Relaxed structures from a DFT study of a free-standing 2.26 nm thick (110) film of CuAl2 (I4/mcm); 21 atomic layers, both faces Al-terminated and cut 1.35 Å above the next Al layer

They can include metastable forms, forms that only their symmetry keeps from distorting, and reference structures, such as a clean host or a free molecule. Many lattices were held, and may come from another functional.

A film (22 Al and 10 Cu atoms), relaxed in PBEsol:
32
Lattice="4.7938 0 0 2.3969 4.2391 0 0 0 36.2" pbc="T T F"
Al 2.397 0.748 7.499
Al 2.397 3.492 7.499
Al 4.794 2.12 8.755
Cu 1.198 0 9.651
Cu 3.595 0 9.651
Al 2.397 2.12 10.369
Al 4.794 0.773 11.755
Al 4.794 3.466 11.755
Al 2.397 2.12 13.081
Cu 1.198 0 13.864
Cu 3.595 0 13.864
Al 4.794 2.12 14.635
Al 2.397 0.776 15.984
Al 2.397 3.463 15.984
Al 4.794 2.12 17.324
Cu 1.198 0 18.1
Cu 3.595 0 18.1
Al 2.397 2.12 18.876
Al 4.794 0.776 20.216
Al 4.794 3.463 20.216
Al 2.397 2.12 21.565
Cu 1.198 0 22.336
Cu 3.595 0 22.336
Al 4.794 2.12 23.119
Al 2.397 0.773 24.445
Al 2.397 3.466 24.445
Al 4.794 2.12 25.831
Cu 1.198 0 26.549
Cu 3.595 0 26.549
Al 2.397 2.12 27.445
Al 4.794 0.748 28.701
Al 4.794 3.492 28.701

A film (22 Al and 10 Cu atoms), relaxed in r2SCAN:
32
Lattice="4.7938 0 0 2.3969 4.2391 0 0 0 36.2" pbc="T T F"
Al 2.397 0.753 7.507
Al 2.397 3.486 7.507
Al 4.794 2.12 8.764
Cu 1.198 0 9.647
Cu 3.595 0 9.647
Al 2.397 2.12 10.351
Al 4.794 0.774 11.753
Al 4.794 3.465 11.753
Al 2.397 2.12 13.076
Cu 1.198 0 13.864
Cu 3.595 0 13.864
Al 4.794 2.12 14.629
Al 2.397 0.772 15.983
Al 2.397 3.467 15.983
Al 4.794 2.12 17.334
Cu 1.198 0 18.1
Cu 3.595 0 18.1
Al 2.397 2.12 18.866
Al 4.794 0.772 20.217
Al 4.794 3.467 20.217
Al 2.397 2.12 21.571
Cu 1.198 0 22.336
Cu 3.595 0 22.336
Al 4.794 2.12 23.124
Al 2.397 0.774 24.447
Al 2.397 3.465 24.447
Al 4.794 2.12 25.849
Cu 1.198 0 26.553
Cu 3.595 0 26.553
Al 2.397 2.12 27.436
Al 4.794 0.753 28.693
Al 4.794 3.486 28.693
